Relaxed structures from a DFT study of randomly placed C vacancies in TaC (Fm-3m); 12.0 per 100 lattice sites, or 24% of the C sites

They can include metastable forms, forms that only their symmetry keeps from distorting, and reference structures, such as a clean host or a free molecule. Many lattices were held, and may come from another functional. Learned potentials proposed many of the starting structures, and made any amorphous part.

A periodic cell (79 C and 104 Ta atoms), relaxed in PBEsol with the lattice free:
183
Lattice="6.6075 -8.8026 6.595 -11.0187 -6.6116 -0.0067 4.4018 -6.6131 -11.0033" pbc="T T T"
C -4.378 -15.427 -8.825
Ta -4.419 -13.235 -8.796
Ta -0.007 -13.236 -8.806
C -4.417 -11.017 -8.795
Ta -2.256 -10.979 -8.828
Ta 2.197 -10.99 -8.828
C -2.237 -8.829 -8.766
C 2.195 -8.784 -8.795
Ta 4.419 -8.786 -8.836
Ta -0.01 -8.747 -8.767
Ta 2.181 -6.652 -8.803
C 4.424 -6.575 -8.78
Ta -2.189 -17.626 -6.592
C -0.005 -17.63 -6.573
Ta -4.461 -15.407 -6.618
Ta -0.019 -15.415 -6.647
C 2.149 -15.416 -6.617
C -4.406 -13.224 -6.64
Ta -2.194 -13.205 -6.605
C -0.024 -13.212 -6.624
Ta 2.139 -13.219 -6.627
C 4.383 -13.217 -6.603
Ta 6.617 -13.243 -6.569
C -6.626 -11.01 -6.598
Ta -4.42 -11.04 -6.599
C -2.215 -11.044 -6.62
Ta -0.016 -11.013 -6.563
C 2.187 -11.002 -6.614
Ta 4.386 -10.999 -6.577
C 6.605 -11.023 -6.59
C -4.436 -8.81 -6.588
Ta -2.23 -8.826 -6.626
C -0.008 -8.805 -6.6
Ta 2.222 -8.8 -6.64
C 4.414 -8.801 -6.604
Ta -0.002 -6.57 -6.589
C 2.2 -6.582 -6.631
Ta 4.392 -6.598 -6.635
Ta 2.203 -4.417 -6.574
Ta -0.024 -13.222 -4.451
Ta -6.618 -10.985 -4.464
C -0.006 -19.805 -4.396
Ta 2.205 -19.79 -4.407
Ta -0.017 -17.662 -4.414
Ta 4.366 -17.656 -4.396
C -2.205 -17.642 -4.368
C 2.2 -17.625 -4.413
Ta -2.214 -15.453 -4.38
C -4.38 -15.438 -4.408
Ta 2.234 -15.407 -4.385
C 4.396 -15.413 -4.421
Ta 6.537 -15.367 -4.413
Ta 10.98 -15.384 -4.391
Ta -4.354 -13.235 -4.418
C -2.221 -13.216 -4.449
C 2.18 -13.207 -4.414
Ta 4.403 -13.177 -4.388
C 6.597 -13.224 -4.381
Ta 8.799 -13.175 -4.41
Ta -2.207 -11.061 -4.412
Ta 2.177 -11.057 -4.391
C -4.423 -11.025 -4.407
C -0.01 -11.036 -4.431
C 4.412 -10.985 -4.387
Ta 6.64 -11.026 -4.447
Ta 4.486 -8.851 -4.4
C -6.612 -8.848 -4.426
Ta -4.468 -8.82 -4.367
Ta -0.01 -8.807 -4.444
C -4.39 -6.579 -4.384
Ta -2.166 -6.636 -4.369
C 0.016 -6.561 -4.412
Ta 2.159 -6.572 -4.383
Ta 0.003 -4.371 -4.445
C 2.173 -4.426 -4.436
Ta 0.016 -19.854 -2.214
Ta -2.178 -17.572 -2.203
Ta 2.208 -17.607 -2.216
Ta -0.045 -15.478 -2.161
Ta -4.443 -15.406 -2.194
C 2.13 -15.407 -2.196
Ta 4.368 -15.423 -2.194
C 6.59 -15.407 -2.208
Ta 6.578 -13.252 -2.196
C -4.374 -13.243 -2.219
Ta -2.19 -13.227 -2.215
Ta 2.233 -13.208 -2.193
C 4.399 -13.213 -2.16
Ta -4.339 -11.03 -2.222
C -2.209 -11.048 -2.223
Ta -0.011 -10.997 -2.243
C 2.207 -10.995 -2.2
Ta 4.371 -10.986 -2.245
C -8.809 -8.824 -2.214
Ta -6.601 -8.755 -2.155
C -4.378 -8.831 -2.174
Ta -2.227 -8.808 -2.186
Ta 2.25 -8.796 -2.178
C 4.411 -8.781 -2.201
C -6.606 -6.63 -2.159
Ta -4.37 -6.624 -2.244
C -2.19 -6.597 -2.208
Ta -0.01 -6.595 -2.231
C 2.207 -6.6 -2.226
Ta 4.412 -6.633 -2.205
Ta -2.264 -4.388 -2.164
Ta 2.185 -4.399 -2.228
Ta -0.009 -2.155 -2.154
Ta 2.134 -11.018 -0.075
Ta 2.172 -6.594 -0.07
Ta 0.019 -17.619 -0.011
C -4.4 -15.439 -0.021
C -0.01 -15.417 -0.032
Ta 2.181 -15.376 0.003
C 4.392 -15.385 0.016
Ta -4.387 -13.243 -0.046
C -2.199 -13.248 -0.015
Ta 0.012 -13.219 0.01
C 2.208 -13.197 0
Ta 4.404 -13.206 -0.021
C 6.613 -13.182 0.004
Ta -6.594 -10.998 0.042
C -4.398 -11.012 -0.01
Ta -2.182 -11.026 -0.026
C 0.011 -11.024 -0.033
Ta 6.638 -11.006 -0.03
Ta -8.813 -8.857 -0.033
Ta -4.413 -8.854 -0.042
C -6.614 -8.813 0.009
C -2.215 -8.813 -0.042
Ta 0.001 -8.82 0.029
C 2.201 -8.804 -0.036
Ta 4.421 -8.804 0.011
Ta -6.551 -6.612 0.026
Ta -2.143 -6.597 -0.033
C -0.012 -6.602 -0.024
C 4.401 -6.63 -0.029
C -6.611 -4.429 0
Ta -4.427 -4.426 0.014
C -2.222 -4.389 -0.021
Ta -0.006 -4.392 -0.001
C 2.212 -4.392 -0.011
Ta -2.2 -2.248 -0.015
C -0.029 -2.181 -0.014
Ta -2.207 -15.407 0.059
Ta -6.617 -8.819 2.143
Ta -4.407 -15.406 2.158
C -2.203 -15.429 2.194
Ta -0.002 -15.432 2.161
C -4.397 -13.223 2.201
Ta -2.172 -13.214 2.193
C 0.046 -13.219 2.183
Ta 2.206 -13.192 2.188
C -6.617 -10.996 2.186
Ta -4.41 -11.043 2.205
C -2.197 -11.016 2.191
Ta -0.04 -11.001 2.191
Ta 4.444 -11.018 2.205
Ta -2.204 -8.805 2.155
C -0.033 -8.806 2.17
Ta 2.201 -8.816 2.171
C 4.403 -8.839 2.205
C -2.266 -6.595 2.177
Ta -0.053 -6.62 2.185
C 2.186 -6.634 2.19
Ta 4.393 -6.618 2.205
C -0.029 -4.4 2.169
Ta 2.22 -4.383 2.217
Ta -2.173 -17.64 2.252
Ta -2.228 -15.435 4.321
Ta 4.387 -8.854 4.341
C -4.418 -15.428 4.403
Ta -4.421 -13.233 4.441
C -2.191 -13.227 4.398
Ta 0.046 -13.239 4.435
C 2.222 -13.218 4.435
Ta -2.232 -10.998 4.403
C 0.006 -11.029 4.407
Ta 2.216 -10.999 4.396
C 4.409 -11.014 4.368
Ta -0.003 -8.832 4.367
C 2.189 -8.818 4.393
C 4.404 -6.595 4.424

A periodic cell (79 C and 104 Ta atoms), relaxed in PBEsol with the lattice free:
183
Lattice="-10.9978 0.0019 -6.6164 -4.3944 8.798 8.8113 4.3999 8.8151 -8.8256" pbc="T T T"
C -6.594 8.829 -13.249
Ta -4.44 8.818 -13.239
C -6.624 6.604 -11.04
Ta -4.41 6.561 -11.027
Ta -6.631 8.828 -11.044
Ta -2.19 8.808 -11.03
C -0.035 8.817 -11.024
C -6.569 11.046 -11.038
Ta -4.372 11.031 -11.016
Ta -2.197 6.64 -8.893
Ta -0.006 8.854 -8.879
Ta -6.588 11.007 -8.862
C -4.39 11.015 -8.866
Ta -8.844 4.42 -8.82
C -8.826 6.611 -8.819
C -4.406 6.612 -8.831
Ta -6.607 6.666 -8.845
Ta -8.796 8.82 -8.8
C -6.617 8.796 -8.825
Ta -4.372 8.81 -8.764
C -2.194 8.842 -8.838
C 2.219 8.818 -8.834
C -8.806 11.018 -8.819
Ta -2.187 11.007 -8.848
Ta -8.784 13.217 -8.788
C -6.581 13.21 -8.839
Ta -8.783 2.229 -6.641
C -6.603 2.198 -6.597
C -8.803 4.384 -6.604
C -4.386 4.403 -6.618
Ta -2.238 4.366 -6.631
C -10.997 6.619 -6.575
Ta -8.816 6.608 -6.604
C -6.585 6.591 -6.597
Ta -4.426 6.599 -6.625
Ta -0.016 6.635 -6.617
C 2.166 6.615 -6.621
C -8.789 8.812 -6.573
Ta -6.56 8.803 -6.607
C -4.328 8.807 -6.629
Ta -2.155 8.827 -6.638
Ta 2.25 8.823 -6.646
Ta -8.821 11 -6.612
C -6.557 11.017 -6.627
Ta -4.36 11.014 -6.646
Ta -0.017 11.048 -6.628
C 2.174 11.06 -6.621
Ta -6.537 13.232 -6.636
C -4.351 13.211 -6.625
Ta -2.211 13.213 -6.607
C -8.778 13.258 -6.637
Ta -8.744 15.415 -6.638
C -6.594 15.429 -6.63
Ta -6.588 4.383 -6.547
Ta -11.064 2.221 -4.405
Ta -6.615 2.187 -4.435
C -4.449 2.183 -4.429
C -11.028 4.438 -4.412
C -6.612 4.362 -4.408
Ta -4.394 4.427 -4.39
C -2.205 4.426 -4.416
Ta -0.027 4.441 -4.374
C 2.183 4.405 -4.418
Ta -8.825 4.478 -4.397
Ta -10.981 6.605 -4.4
C -8.829 6.602 -4.393
Ta -6.613 6.615 -4.413
C -4.378 6.615 -4.42
Ta -2.183 6.583 -4.434
C -0.014 6.621 -4.428
Ta 2.145 6.622 -4.431
Ta -8.772 8.786 -4.411
C -6.607 8.814 -4.415
Ta -4.45 8.802 -4.421
Ta -0.006 8.809 -4.448
C 2.187 8.831 -4.415
Ta -10.973 11.006 -4.397
C -8.779 11.018 -4.39
Ta -6.591 11.012 -4.396
C -4.362 11 -4.429
Ta -2.164 10.998 -4.389
C -0.002 10.991 -4.428
Ta 2.16 10.964 -4.423
Ta -4.347 13.126 -4.422
C -11.021 13.19 -4.405
Ta -8.794 13.241 -4.432
C -6.576 13.247 -4.423
C -2.169 13.17 -4.442
Ta -0.029 13.18 -4.388
Ta -10.986 15.44 -4.368
Ta -6.653 15.43 -4.428
C -8.79 15.458 -4.431
Ta -6.617 4.394 -2.253
Ta 0.028 15.401 -2.26
Ta -4.409 2.208 -2.207
C -2.225 2.232 -2.211
Ta 0.025 2.196 -2.197
Ta -10.966 4.373 -2.217
C -8.824 4.384 -2.207
C -4.415 4.409 -2.198
Ta -2.203 4.414 -2.2
C 0.018 4.44 -2.222
Ta -8.783 6.567 -2.192
Ta -4.374 6.595 -2.214
Ta -0.006 6.621 -2.211
C -13.161 8.763 -2.197
Ta -10.999 8.812 -2.181
Ta -6.554 8.815 -2.2
C -4.372 8.805 -2.233
Ta -2.196 8.772 -2.225
Ta -13.165 10.994 -2.219
C -10.981 10.964 -2.191
C -6.58 10.987 -2.205
Ta -4.426 11.015 -2.216
Ta 0.03 11.023 -2.235
Ta -8.798 11.055 -2.233
Ta -10.997 13.175 -2.237
C -8.796 13.21 -2.216
Ta -6.595 13.23 -2.199
C -4.39 13.221 -2.213
C 0.012 13.182 -2.223
Ta -2.187 13.277 -2.212
C -6.601 15.449 -2.223
Ta -4.408 15.424 -2.189
C -2.186 15.402 -2.226
Ta -4.365 4.431 -0.054
Ta -13.187 8.784 -0.062
Ta -4.405 13.204 -0.058
Ta -0.015 0.061 -0.004
C -4.421 2.227 0.005
Ta -2.24 2.225 0.024
C -0.007 2.196 -0.001
Ta -8.825 4.401 -0.018
C -2.224 4.418 0.038
Ta -0.019 4.41 0.013
C -13.189 6.597 -0.035
Ta -10.996 6.615 0.04
C -8.783 6.609 0.005
Ta -6.577 6.635 -0.018
C -4.387 6.595 -0.009
Ta -2.193 6.619 -0.001
Ta -8.776 8.742 0.003
C -10.983 8.821 -0.019
C -6.592 8.785 -0.013
Ta -4.375 8.762 -0.043
C -2.195 8.811 -0.045
Ta -0.03 8.81 -0.01
C -13.167 10.998 0.006
Ta -11.023 10.954 0.007
Ta -6.543 10.981 -0.004
C -4.399 10.997 -0.018
Ta -2.193 11.006 0.048
C 0.003 11.004 -0.013
Ta -0.027 13.136 -0.026
C -6.6 13.213 0.001
C -2.207 13.208 -0.025
Ta -8.731 13.274 0.004
C -4.399 15.423 -0.02
Ta -2.286 15.401 0.016
Ta -8.777 6.575 2.143
Ta -2.173 4.423 2.21
C -6.562 6.564 2.156
Ta -4.403 6.613 2.189
Ta -10.945 8.808 2.153
C -8.807 8.789 2.178
Ta -6.624 8.787 2.186
C -4.357 8.775 2.192
Ta -2.175 8.808 2.205
Ta -4.407 10.916 2.186
Ta -8.82 11.016 2.237
C -6.607 11.004 2.191
C -2.201 10.972 2.189
Ta -2.161 13.205 2.172
Ta -6.512 6.569 4.368
C -4.375 6.573 4.419
Ta -2.23 6.6 4.41
Ta -8.785 8.825 4.41
C -6.614 8.791 4.4
Ta -4.381 8.794 4.422
Ta -6.613 11.026 4.375
C -4.4 11.012 4.393
Ta -6.612 8.764 6.607
C -4.402 8.794 6.623

A periodic cell (79 C and 104 Ta atoms), relaxed in PBEsol with the lattice free:
183
Lattice="0.0013 -8.8171 8.8206 -4.4078 8.8145 8.8173 -13.2097 -2.1991 -2.202" pbc="T T T"
C -13.225 -2.188 0.002
Ta -11.022 -2.177 -0.022
C -8.789 -2.203 0.001
Ta -8.794 -0.058 0.015
C -6.598 -0.018 0.007
Ta -4.41 -0.029 0.048
Ta -13.235 0.049 0.052
C -13.213 -4.395 2.223
Ta -10.995 -4.399 2.219
C -8.781 -4.424 2.218
Ta -13.227 -2.196 2.208
C -10.991 -2.229 2.217
Ta -8.814 -2.224 2.215
Ta -4.393 -2.245 2.234
C -2.221 -2.199 2.219
C -13.205 0.019 2.202
Ta -10.962 0.014 2.184
C -8.774 0.004 2.21
Ta -6.636 0.042 2.204
Ta -2.158 0.045 2.182
C -6.612 2.193 2.221
Ta -8.806 2.225 2.283
C -8.8 -6.654 4.423
C -13.208 -6.62 4.425
Ta -13.212 -4.444 4.427
C -10.98 -4.421 4.445
Ta -8.812 -4.421 4.41
Ta -4.401 -4.4 4.404
C -2.206 -4.438 4.438
Ta -0.017 -4.385 4.415
C -13.21 -2.196 4.44
C -8.781 -2.217 4.405
Ta -6.606 -2.193 4.423
C -4.418 -2.201 4.413
Ta -2.227 -2.162 4.43
C -10.992 0.002 4.417
Ta -8.799 -0.003 4.431
Ta -4.431 0.01 4.449
C -2.241 0.025 4.408
Ta -13.25 0.051 4.423
Ta -15.44 2.197 4.441
C -13.222 2.218 4.402
Ta -11.004 2.207 4.407
C -8.795 2.212 4.422
Ta -6.587 2.18 4.369
C -4.413 2.218 4.433
Ta -2.225 2.174 4.407
Ta -13.255 4.333 4.413
Ta -8.802 4.417 4.421
Ta -11.009 -6.643 4.47
Ta -10.959 -2.208 4.453
Ta -8.782 -6.597 6.548
Ta -4.419 -2.218 6.539
Ta -10.908 -8.827 6.611
C -8.784 -8.822 6.581
Ta -6.638 -8.81 6.645
C -11.019 -6.618 6.609
C -6.602 -6.617 6.621
Ta -4.412 -6.563 6.564
C -2.195 -6.628 6.599
Ta -13.182 -6.549 6.623
C -13.239 -4.417 6.631
Ta -11.012 -4.405 6.612
C -8.811 -4.414 6.624
C -4.406 -4.425 6.606
Ta -2.201 -4.435 6.628
Ta -13.22 -2.244 6.601
C -11.018 -2.21 6.649
Ta -8.795 -2.211 6.594
C -6.604 -2.183 6.591
C -2.198 -2.209 6.647
Ta -15.372 -0.041 6.633
C -13.233 -0.013 6.643
Ta -11.015 -0.009 6.649
C -8.809 0.01 6.633
C -4.429 0.009 6.598
Ta -2.25 0.004 6.642
Ta -13.157 2.222 6.638
C -11.003 2.21 6.629
Ta -8.851 2.221 6.573
Ta -4.352 2.239 6.565
C -2.215 2.215 6.62
Ta -15.376 4.443 6.596
C -13.198 4.408 6.613
Ta -11.022 4.417 6.562
C -8.813 4.418 6.623
C -4.414 4.399 6.602
C -15.411 6.595 6.598
C -11.008 6.617 6.624
Ta -8.815 6.552 6.604
C -6.614 6.597 6.597
Ta -6.606 -4.421 6.679
Ta -6.596 -0.011 6.68
Ta -6.599 4.427 6.651
Ta -13.188 6.58 6.679
C -11.016 -8.787 8.813
C -2.21 -8.801 8.785
Ta -6.514 -6.653 8.834
Ta -2.278 -6.668 8.796
C -13.195 -6.58 8.812
Ta -11.037 -6.644 8.804
C -4.398 -6.592 8.816
Ta -13.247 -4.449 8.826
Ta -8.766 -4.367 8.819
C -6.602 -4.412 8.82
Ta -4.419 -4.415 8.812
Ta -15.491 -2.169 8.793
C -8.82 -2.194 8.824
Ta -6.662 -2.177 8.82
Ta -2.193 -2.171 8.802
C -15.418 -0.015 8.823
Ta -8.8 -0.01 8.766
C -6.607 0.011 8.811
Ta -4.41 0.011 8.796
C -2.214 -0.007 8.821
Ta -13.24 0.052 8.8
Ta -11.042 2.147 8.844
Ta -15.415 2.172 8.838
C -13.197 2.184 8.844
Ta -17.601 4.384 8.847
C -15.411 4.394 8.827
Ta -13.274 4.386 8.831
Ta -8.784 4.441 8.814
C -6.61 4.413 8.788
Ta -4.434 4.455 8.814
C -8.815 6.594 8.828
Ta -6.658 6.641 8.808
C -4.414 6.592 8.811
Ta -10.983 6.659 8.772
Ta -4.404 8.732 8.825
Ta -10.981 -2.121 8.855
C -11.015 0.007 8.866
Ta -6.635 2.192 8.864
Ta -2.201 -4.433 10.946
Ta -6.55 0.027 10.941
Ta -13.174 -6.57 10.997
C -11.018 -6.597 11.017
C -2.2 -6.574 11.008
Ta -15.393 -4.353 11.037
C -13.212 -4.371 11.02
C -8.812 -4.398 11.026
Ta -6.604 -4.4 10.976
C -4.392 -4.403 11.024
C -15.414 -2.215 11.011
Ta -13.201 -2.232 11
C -11.021 -2.184 11.037
C -6.604 -2.193 11.025
Ta -15.403 -0.071 11.018
Ta -10.973 -0.002 11.04
C -4.416 -0.01 10.998
C -11.02 2.219 11.03
C -6.612 2.196 11.007
Ta -11.002 4.368 11.017
C -8.815 4.411 11.021
Ta -6.605 4.373 10.973
C -4.393 4.406 11.018
Ta -4.395 -6.525 11.071
Ta -11.025 -4.376 11.061
Ta -8.801 -2.257 11.051
Ta -4.473 -2.243 11.072
Ta -13.15 2.238 11.056
Ta -4.393 2.231 11.078
Ta -8.836 2.262 11.063
C -15.412 -4.41 13.202
C -10.972 -4.356 13.228
Ta -4.408 -4.401 13.226
Ta -15.479 -2.189 13.233
Ta -10.973 -2.188 13.238
C -8.83 -2.184 13.234
C -4.423 -2.215 13.195
Ta -6.657 -2.13 13.228
C -15.397 -0.006 13.227
Ta -13.234 -0.003 13.216
Ta -8.864 0 13.17
Ta -4.361 -0.022 13.207
Ta -10.992 2.149 13.23
C -8.804 2.205 13.207
Ta -6.639 2.197 13.211
C -4.375 2.195 13.218
Ta -4.407 2.225 15.344
Ta -4.398 -2.252 15.373
C -4.415 -0.005 15.428
Ta -6.56 0.01 15.454
